Relaxed structures from a DFT study of Ru on Ir's site at the 1/2⟨110⟩ 60° dislocation in Ir (Fm-3m)

They can include metastable forms and reference structures, such as a clean host or a free molecule. Learned potentials proposed many of the starting structures, and made any amorphous part.

The defect in the dipole's cell (Ir629Ru), relaxed in PBEsol with the first 420 atoms held:
630
Lattice="41.2196 0 -0.6772 1.2199 26.5685 0.7014 0 0 8.1259" pbc="T T T"
Ir 34.02 0.874 -0.262
Ir 29.19 1.041 -0.292
Ir 24.336 1.26 -0.314
Ir 38.848 0.854 -0.192
Ir 35.643 3.057 -0.193
Ir 30.854 3.17 -0.224
Ir 26.027 3.374 -0.24
Ir 32.51 5.323 -0.163
Ir 27.737 5.492 -0.171
Ir 22.82 5.698 -0.175
Ir 40.429 3.069 -0.131
Ir 37.247 5.254 -0.142
Ir 24.94 7.872 -0.109
Ir 20.484 8.04 -0.073
Ir 16.011 7.983 0.024
Ir 21.998 10.23 -0.01
Ir 17.475 10.246 0.074
Ir 19.005 12.484 0.07
Ir 15.953 14.682 0.139
Ir 20.551 14.695 0.09
Ir 22.118 16.889 0.12
Ir 12.946 10.178 0.213
Ir 14.444 12.432 0.158
Ir 11.351 14.57 0.23
Ir 11.497 7.925 0.259
Ir 9.859 12.287 0.304
Ir 23.893 25.694 0.313
Ir 8.376 9.992 0.387
Ir 5.27 12.09 0.448
Ir 6.76 14.384 0.36
Ir 3.665 16.476 0.445
Ir 2.274 7.549 0.544
Ir 6.922 7.704 0.468
Ir 3.773 9.811 0.503
Ir 2.463 0.949 0.604
Ir 3.997 3.19 0.607
Ir 0.762 5.301 0.563
Ir 5.506 5.436 0.586
Ir 7.292 1.122 0.678
Ir 8.803 3.365 0.669
Ir 10.305 5.602 0.677
Ir 12.145 1.304 0.775
Ir 17.028 1.386 0.948
Ir 13.699 3.519 0.879
Ir 21.9 1.357 1.022
Ir 18.641 3.585 1.041
Ir 36.431 0.846 1.119
Ir 31.609 0.943 1.074
Ir 26.766 1.15 1.052
Ir 33.252 3.097 1.143
Ir 28.447 3.265 1.122
Ir 23.597 3.489 1.104
Ir 15.245 5.711 1.092
Ir 38.034 3.048 1.187
Ir 34.88 5.274 1.2
Ir 39.614 5.263 1.228
Ir 30.131 5.398 1.186
Ir 25.317 5.599 1.183
Ir 20.22 5.746 1.175
Ir 41.159 7.496 1.235
Ir 18.258 8.008 1.315
Ir 22.705 7.995 1.259
Ir 24.265 10.141 1.319
Ir 3.972 20.985 1.343
Ir 2.131 25.277 1.271
Ir 19.733 10.259 1.379
Ir 21.284 12.469 1.398
Ir 22.851 14.649 1.43
Ir 5.482 23.209 1.39
Ir 6.988 25.452 1.382
Ir 13.752 7.978 1.495
Ir 15.216 10.219 1.49
Ir 16.726 12.467 1.462
Ir 13.652 14.636 1.533
Ir 18.251 14.704 1.465
Ir 15.171 16.891 1.512
Ir 19.802 16.921 1.481
Ir 12.038 19.034 1.535
Ir 16.707 19.131 1.51
Ir 21.382 19.122 1.511
Ir 8.789 21.141 1.481
Ir 13.537 21.285 1.504
Ir 18.272 21.353 1.531
Ir 10.291 23.387 1.456
Ir 15.081 23.522 1.514
Ir 11.82 25.629 1.454
Ir 12.154 12.372 1.579
Ir 9.054 14.484 1.645
Ir 10.546 16.768 1.584
Ir 7.398 18.868 1.626
Ir 23.007 21.306 1.554
Ir 24.653 23.467 1.613
Ir 19.867 23.557 1.579
Ir 16.652 25.742 1.564
Ir 21.483 25.749 1.647
Ir 9.222 7.81 1.74
Ir 10.664 10.097 1.656
Ir 7.565 12.187 1.735
Ir 5.95 16.577 1.71
Ir 26.309 25.604 1.682
Ir 6.079 9.893 1.807
Ir 4.466 14.286 1.794
Ir 40.907 25.24 1.843
Ir 0.049 0.886 1.904
Ir 1.602 3.119 1.934
Ir 3.131 5.362 1.928
Ir 4.603 7.618 1.871
Ir 1.461 9.747 1.895
Ir 2.972 12.011 1.86
Ir 4.875 1.031 1.997
Ir 6.399 3.274 1.99
Ir 7.892 5.521 1.958
Ir 9.719 1.218 2.072
Ir 11.224 3.461 2.081
Ir 14.583 1.353 2.225
Ir 19.468 1.397 2.347
Ir 16.165 3.555 2.34
Ir 12.782 5.647 2.277
Ir 34.02 0.874 2.447
Ir 29.19 1.041 2.416
Ir 24.336 1.26 2.395
Ir 21.138 3.581 2.435
Ir 38.848 0.854 2.517
Ir 35.643 3.057 2.515
Ir 30.854 3.17 2.485
Ir 26.027 3.374 2.469
Ir 32.51 5.323 2.546
Ir 27.737 5.492 2.538
Ir 17.706 5.741 2.507
Ir 22.82 5.698 2.534
Ir 40.429 3.069 2.577
Ir 37.247 5.254 2.567
Ir 24.94 7.872 2.6
Ir 20.484 8.04 2.636
Ir 16.011 7.983 2.732
Ir 21.998 10.23 2.698
Ir 3.046 23.114 2.665
Ir 4.559 25.355 2.693
Ir 17.475 10.246 2.783
Ir 19.005 12.484 2.778
Ir 15.953 14.682 2.848
Ir 20.551 14.695 2.799
Ir 17.486 16.921 2.847
Ir 22.118 16.889 2.828
Ir 6.395 21.055 2.807
Ir 11.166 21.22 2.848
Ir 7.888 23.301 2.78
Ir 12.688 23.464 2.837
Ir 9.407 25.544 2.772
Ir 12.946 10.178 2.922
Ir 14.444 12.432 2.867
Ir 11.351 14.57 2.938
Ir 12.857 16.839 2.896
Ir 9.711 18.96 2.923
Ir 14.371 19.093 2.871
Ir 19.045 19.142 2.863
Ir 15.905 21.333 2.87
Ir 20.639 21.343 2.898
Ir 17.475 23.554 2.904
Ir 14.233 25.7 2.857
Ir 11.497 7.925 2.968
Ir 9.859 12.287 3.013
Ir 8.244 16.68 2.993
Ir 22.258 23.529 2.953
Ir 23.893 25.694 3.022
Ir 19.07 25.762 2.969
Ir 8.376 9.992 3.096
Ir 6.76 14.384 3.069
Ir 5.106 18.754 3.079
Ir 6.922 7.704 3.177
Ir 3.773 9.811 3.212
Ir 5.27 12.09 3.156
Ir 3.665 16.476 3.154
Ir 2.463 0.949 3.312
Ir 3.997 3.19 3.316
Ir 0.762 5.301 3.272
Ir 5.506 5.436 3.295
Ir 2.274 7.549 3.253
Ir 7.292 1.122 3.386
Ir 8.803 3.365 3.377
Ir 10.305 5.602 3.386
Ir 12.145 1.304 3.484
Ir 13.699 3.519 3.587
Ir 17.028 1.386 3.657
Ir 21.9 1.357 3.731
Ir 18.641 3.585 3.749
Ir 36.431 0.846 3.828
Ir 31.609 0.943 3.783
Ir 26.766 1.15 3.761
Ir 28.447 3.265 3.831
Ir 23.597 3.489 3.813
Ir 15.245 5.711 3.801
Ir 38.034 3.048 3.895
Ir 33.252 3.097 3.852
Ir 34.88 5.274 3.908
Ir 39.614 5.263 3.937
Ir 30.131 5.398 3.894
Ir 25.317 5.599 3.892
Ir 20.22 5.746 3.883
Ir 41.159 7.496 3.944
Ir 18.258 8.008 4.023
Ir 22.705 7.995 3.968
Ir 24.265 10.141 4.028
Ir 2.131 25.277 3.98
Ir 19.733 10.259 4.088
Ir 21.284 12.469 4.106
Ir 22.851 14.649 4.139
Ir 3.972 20.985 4.051
Ir 5.482 23.209 4.098
Ir 6.988 25.452 4.091
Ir 13.752 7.978 4.203
Ir 15.216 10.219 4.199
Ir 16.726 12.467 4.17
Ir 13.652 14.636 4.241
Ir 18.251 14.704 4.174
Ir 15.171 16.891 4.221
Ir 19.802 16.921 4.19
Ir 12.038 19.034 4.244
Ir 16.707 19.132 4.218
Ir 21.382 19.122 4.219
Ir 8.789 21.141 4.19
Ir 13.537 21.285 4.213
Ir 18.272 21.353 4.239
Ir 10.291 23.387 4.164
Ir 15.081 23.522 4.222
Ir 11.82 25.629 4.163
Ir 12.154 12.372 4.288
Ir 10.546 16.768 4.292
Ir 7.398 18.868 4.335
Ir 23.007 21.306 4.263
Ir 24.653 23.467 4.322
Ir 19.867 23.557 4.287
Ir 16.652 25.742 4.273
Ir 9.222 7.81 4.449
Ir 10.664 10.097 4.365
Ir 7.565 12.187 4.444
Ir 9.054 14.484 4.353
Ir 5.95 16.577 4.419
Ir 26.309 25.604 4.39
Ir 21.483 25.749 4.355
Ir 6.079 9.893 4.516
Ir 4.466 14.286 4.503
Ir 0.049 0.886 4.613
Ir 1.602 3.119 4.642
Ir 3.131 5.362 4.637
Ir 4.603 7.618 4.579
Ir 1.461 9.747 4.604
Ir 2.972 12.011 4.569
Ir 40.907 25.24 4.552
Ir 4.875 1.031 4.705
Ir 6.399 3.274 4.699
Ir 7.892 5.521 4.667
Ir 9.719 1.218 4.78
Ir 11.224 3.461 4.79
Ir 14.583 1.353 4.933
Ir 16.165 3.555 5.048
Ir 12.782 5.647 4.985
Ir 29.19 1.041 5.125
Ir 24.336 1.26 5.103
Ir 19.468 1.397 5.056
Ir 21.138 3.581 5.144
Ir 34.02 0.874 5.156
Ir 38.848 0.854 5.226
Ir 35.643 3.057 5.224
Ir 30.854 3.17 5.194
Ir 26.027 3.374 5.178
Ir 27.737 5.492 5.246
Ir 17.706 5.741 5.216
Ir 22.82 5.698 5.243
Ir 40.429 3.069 5.286
Ir 32.51 5.323 5.254
Ir 37.247 5.254 5.275
Ir 24.94 7.872 5.308
Ir 20.484 8.04 5.344
Ir 16.011 7.983 5.441
Ir 21.998 10.23 5.407
Ir 3.046 23.114 5.374
Ir 4.559 25.355 5.402
Ir 17.475 10.246 5.492
Ir 19.005 12.484 5.487
Ir 20.551 14.695 5.508
Ir 22.118 16.889 5.537
Ir 6.395 21.055 5.516
Ir 7.888 23.301 5.489
Ir 12.688 23.464 5.546
Ir 9.407 25.544 5.481
Ir 12.946 10.178 5.63
Ir 14.444 12.432 5.576
Ir 11.351 14.57 5.647
Ir 15.953 14.682 5.556
Ir 12.857 16.839 5.605
Ir 17.486 16.921 5.556
Ir 9.711 18.96 5.631
Ir 14.371 19.093 5.58
Ir 19.045 19.142 5.572
Ir 11.166 21.22 5.557
Ir 15.905 21.333 5.579
Ir 20.639 21.343 5.607
Ir 17.475 23.554 5.613
Ir 14.233 25.7 5.565
Ir 11.497 7.925 5.676
Ir 9.859 12.287 5.722
Ir 8.244 16.68 5.702
Ir 22.258 23.529 5.662
Ir 23.893 25.694 5.73
Ir 19.07 25.762 5.678
Ir 8.376 9.992 5.804
Ir 6.76 14.384 5.778
Ir 5.106 18.754 5.788
Ir 6.922 7.704 5.885
Ir 3.773 9.811 5.921
Ir 5.27 12.09 5.865
Ir 3.665 16.476 5.862
Ir 2.463 0.949 6.021
Ir 3.997 3.19 6.024
Ir 0.762 5.301 5.981
Ir 5.506 5.436 6.003
Ir 2.274 7.549 5.961
Ir 7.292 1.122 6.095
Ir 8.803 3.365 6.086
Ir 10.305 5.602 6.094
Ir 12.145 1.304 6.192
Ir 13.699 3.519 6.296
Ir 17.028 1.386 6.366
Ir 21.9 1.357 6.439
Ir 36.431 0.846 6.537
Ir 31.609 0.943 6.492
Ir 26.766 1.15 6.47
Ir 28.447 3.265 6.539
Ir 23.597 3.489 6.521
Ir 18.641 3.585 6.458
Ir 15.245 5.711 6.509
Ir 38.034 3.048 6.604
Ir 33.252 3.097 6.561
Ir 34.88 5.274 6.617
Ir 39.614 5.263 6.645
Ir 30.131 5.398 6.603
Ir 25.317 5.599 6.6
Ir 20.22 5.746 6.592
Ir 41.159 7.496 6.652
Ir 18.258 8.008 6.732
Ir 22.705 7.995 6.677
Ir 24.265 10.141 6.737
Ir 2.131 25.277 6.689
Ir 19.733 10.259 6.796
Ir 21.284 12.469 6.815
Ir 22.851 14.649 6.848
Ir 3.972 20.985 6.76
Ir 5.482 23.209 6.807
Ir 6.988 25.452 6.799
Ir 13.752 7.978 6.912
Ir 15.216 10.219 6.908
Ir 16.726 12.467 6.879
Ir 18.251 14.704 6.882
Ir 15.171 16.891 6.929
Ir 19.802 16.921 6.899
Ir 16.707 19.132 6.927
Ir 21.382 19.122 6.928
Ir 8.789 21.141 6.899
Ir 13.537 21.285 6.922
Ir 18.272 21.353 6.948
Ir 10.291 23.387 6.873
Ir 15.081 23.522 6.931
Ir 11.82 25.629 6.871
Ir 12.154 12.372 6.997
Ir 13.652 14.636 6.95
Ir 10.546 16.768 7.001
Ir 7.398 18.868 7.043
Ir 12.038 19.034 6.952
Ir 23.007 21.306 6.971
Ir 24.653 23.467 7.03
Ir 19.867 23.557 6.996
Ir 16.652 25.742 6.982
Ir 10.664 10.097 7.074
Ir 9.054 14.484 7.062
Ir 5.95 16.577 7.128
Ir 26.309 25.604 7.099
Ir 21.483 25.749 7.064
Ir 9.222 7.81 7.158
Ir 6.079 9.893 7.224
Ir 7.565 12.187 7.153
Ir 4.466 14.286 7.211
Ir 0.049 0.886 7.322
Ir 3.131 5.362 7.346
Ir 4.603 7.618 7.288
Ir 1.461 9.747 7.313
Ir 2.972 12.011 7.277
Ir 40.907 25.24 7.261
Ir 4.875 1.031 7.414
Ir 1.602 3.119 7.351
Ir 6.399 3.274 7.407
Ir 7.892 5.521 7.376
Ir 9.719 1.218 7.489
Ir 11.224 3.461 7.498
Ir 14.583 1.353 7.642
Ir 12.782 5.647 7.694
Ir 19.468 1.397 7.765
Ir 16.165 3.555 7.757
Ir 21.138 3.581 7.852
Ir 17.706 5.741 7.925
Ir 3.046 23.114 8.083
Ir 4.559 25.355 8.11
Ir 6.395 21.055 8.225
Ir 7.888 23.301 8.198
Ir 9.407 25.544 8.19
Ir 12.857 16.839 8.313
Ir 17.486 16.921 8.265
Ir 9.711 18.96 8.34
Ir 14.371 19.093 8.289
Ir 19.045 19.142 8.28
Ir 11.166 21.22 8.266
Ir 15.905 21.333 8.287
Ir 20.639 21.343 8.316
Ir 12.688 23.464 8.254
Ir 17.475 23.554 8.321
Ir 14.233 25.7 8.274
Ir 8.244 16.68 8.411
Ir 22.258 23.529 8.371
Ir 19.07 25.762 8.387
Ir 5.106 18.754 8.497
Ir 34.148 7.501 -0.118
Ir 38.821 7.468 -0.115
Ir 29.502 7.641 -0.12
Ir 35.734 9.695 -0.085
Ir 40.366 9.702 -0.111
Ir 31.115 9.811 -0.073
Ir 26.536 10.019 -0.053
Ir 37.291 11.904 -0.063
Ir 38.822 14.134 -0.053
Ir 40.34 16.378 -0.074
Ir 41.804 18.627 -0.056
Ir 32.693 11.988 -0.031
Ir 28.118 12.183 -0.007
Ir 23.564 12.403 0.024
Ir 34.261 14.17 0.011
Ir 29.71 14.351 0.038
Ir 35.813 16.356 0.037
Ir 25.146 14.57 0.064
Ir 31.296 16.508 0.087
Ir 26.728 16.74 0.107
Ir 32.863 18.638 0.144
Ir 37.308 18.583 0.092
Ir 28.342 18.901 0.156
Ir 23.715 19.074 0.159
Ir 35.218 20.873 0.217
Ir 30.179 21.047 0.21
Ir 25.382 21.24 0.206
Ir 40.238 20.882 0.27
Ir 36.83 23.017 0.337
Ir 31.899 23.157 0.286
Ir 27.056 23.379 0.269
Ir 28.732 25.497 0.338
Ir 38.462 25.213 0.426
Ir 33.594 25.281 0.364
Ir 2.171 14.211 0.517
Ir 41.779 23.073 0.463
Ir 0.67 11.952 0.553
Ir 36.484 7.469 1.238
Ir 31.819 7.558 1.235
Ir 27.207 7.747 1.238
Ir 33.421 9.74 1.276
Ir 38.05 9.683 1.26
Ir 28.819 9.905 1.289
Ir 34.991 11.929 1.309
Ir 39.59 11.914 1.266
Ir 30.4 12.071 1.334
Ir 36.544 14.126 1.335
Ir 41.103 14.16 1.255
Ir 38.081 16.355 1.338
Ir 25.841 12.299 1.363
Ir 31.99 14.25 1.377
Ir 27.431 14.466 1.405
Ru 33.559 16.409 1.414
Ir 39.547 18.619 1.397
Ir 29.015 16.631 1.451
Ir 24.427 16.827 1.468
Ir 35.085 18.565 1.473
Ir 30.62 18.783 1.505
Ir 26.037 19 1.513
Ir 32.643 20.936 1.566
Ir 37.767 20.859 1.584
Ir 27.771 21.151 1.564
Ir 29.472 23.273 1.63
Ir 39.316 23.04 1.738
Ir 34.342 23.051 1.657
Ir 36.027 25.219 1.743
Ir 31.16 25.386 1.703
Ir 1.385 16.411 1.887
Ir 2.839 18.653 1.851
Ir 1.477 20.936 2.42
Ir 34.148 7.501 2.59
Ir 38.821 7.468 2.594
Ir 29.502 7.641 2.589
Ir 35.734 9.695 2.623
Ir 40.366 9.702 2.598
Ir 31.115 9.811 2.636
Ir 37.291 11.904 2.645
Ir 40.34 16.378 2.635
Ir 26.536 10.019 2.656
Ir 32.693 11.988 2.676
Ir 28.118 12.183 2.702
Ir 23.564 12.403 2.733
Ir 38.822 14.134 2.656
Ir 34.263 14.171 2.707
Ir 29.71 14.351 2.745
Ir 35.814 16.354 2.732
Ir 41.804 18.628 2.653
Ir 25.146 14.57 2.772
Ir 31.297 16.507 2.781
Ir 26.728 16.74 2.816
Ir 32.863 18.638 2.841
Ir 37.308 18.582 2.8
Ir 28.342 18.901 2.865
Ir 23.715 19.074 2.867
Ir 35.218 20.873 2.924
Ir 30.179 21.047 2.918
Ir 25.382 21.24 2.915
Ir 40.238 20.882 2.978
Ir 36.83 23.016 3.046
Ir 31.898 23.158 2.993
Ir 27.056 23.379 2.977
Ir 28.732 25.497 3.047
Ir 38.462 25.213 3.134
Ir 33.595 25.282 3.072
Ir 2.171 14.211 3.225
Ir 41.779 23.073 3.172
Ir 0.67 11.952 3.262
Ir 36.483 7.47 3.947
Ir 31.819 7.558 3.943
Ir 27.206 7.746 3.947
Ir 33.421 9.739 3.985
Ir 38.051 9.684 3.968
Ir 28.818 9.905 3.998
Ir 34.992 11.925 4.019
Ir 39.59 11.914 3.974
Ir 30.401 12.074 4.042
Ir 36.543 14.126 4.044
Ir 41.103 14.16 3.964
Ir 38.082 16.355 4.049
Ir 25.841 12.299 4.071
Ir 31.987 14.241 4.083
Ir 27.431 14.466 4.114
Ir 33.558 16.402 4.107
Ir 39.547 18.62 4.106
Ir 29.014 16.632 4.161
Ir 24.428 16.827 4.177
Ir 35.084 18.573 4.184
Ir 30.621 18.783 4.214
Ir 26.037 19 4.222
Ir 32.64 20.941 4.277
Ir 37.768 20.859 4.293
Ir 27.771 21.151 4.272
Ir 29.472 23.273 4.339
Ir 39.316 23.04 4.447
Ir 34.342 23.053 4.365
Ir 31.16 25.385 4.412
Ir 36.027 25.219 4.452
Ir 1.384 16.411 4.596
Ir 2.839 18.653 4.56
Ir 1.477 20.936 5.128
Ir 34.148 7.5 5.299
Ir 38.822 7.468 5.302
Ir 29.502 7.641 5.298
Ir 35.734 9.694 5.332
Ir 40.366 9.702 5.307
Ir 31.114 9.81 5.345
Ir 40.34 16.378 5.343
Ir 26.536 10.019 5.365
Ir 37.291 11.903 5.354
Ir 32.693 11.986 5.386
Ir 28.118 12.183 5.411
Ir 23.564 12.403 5.442
Ir 38.822 14.132 5.365
Ir 34.264 14.161 5.423
Ir 35.818 16.354 5.447
Ir 41.805 18.628 5.361
Ir 29.71 14.352 5.454
Ir 25.146 14.57 5.481
Ir 31.292 16.509 5.497
Ir 26.728 16.74 5.524
Ir 37.307 18.581 5.508
Ir 32.862 18.647 5.555
Ir 28.342 18.902 5.574
Ir 23.714 19.074 5.576
Ir 35.217 20.874 5.633
Ir 30.179 21.047 5.627
Ir 25.383 21.24 5.623
Ir 40.238 20.882 5.687
Ir 31.899 23.158 5.702
Ir 27.056 23.379 5.686
Ir 36.83 23.016 5.754
Ir 38.462 25.213 5.843
Ir 33.595 25.281 5.781
Ir 28.732 25.497 5.755
Ir 2.171 14.211 5.934
Ir 41.779 23.073 5.881
Ir 0.67 11.952 5.971
Ir 36.483 7.47 6.656
Ir 31.818 7.558 6.652
Ir 27.206 7.746 6.655
Ir 33.421 9.738 6.693
Ir 38.05 9.683 6.677
Ir 28.819 9.905 6.707
Ir 34.992 11.924 6.724
Ir 39.59 11.914 6.683
Ir 41.103 14.16 6.673
Ir 30.401 12.074 6.752
Ir 25.841 12.299 6.78
Ir 36.542 14.126 6.753
Ir 31.986 14.242 6.794
Ir 27.431 14.466 6.823
Ir 33.555 16.406 6.847
Ir 38.083 16.355 6.754
Ir 39.547 18.62 6.814
Ir 29.013 16.632 6.866
Ir 24.428 16.827 6.885
Ir 35.085 18.573 6.892
Ir 30.621 18.782 6.922
Ir 26.037 19 6.93
Ir 32.638 20.939 6.982
Ir 37.768 20.859 7.001
Ir 27.771 21.151 6.981
Ir 29.472 23.273 7.047
Ir 34.342 23.053 7.075
Ir 31.16 25.385 7.12
Ir 39.316 23.04 7.156
Ir 36.027 25.219 7.161
Ir 1.385 16.411 7.304
Ir 2.839 18.653 7.269
Ir 1.477 20.936 7.837
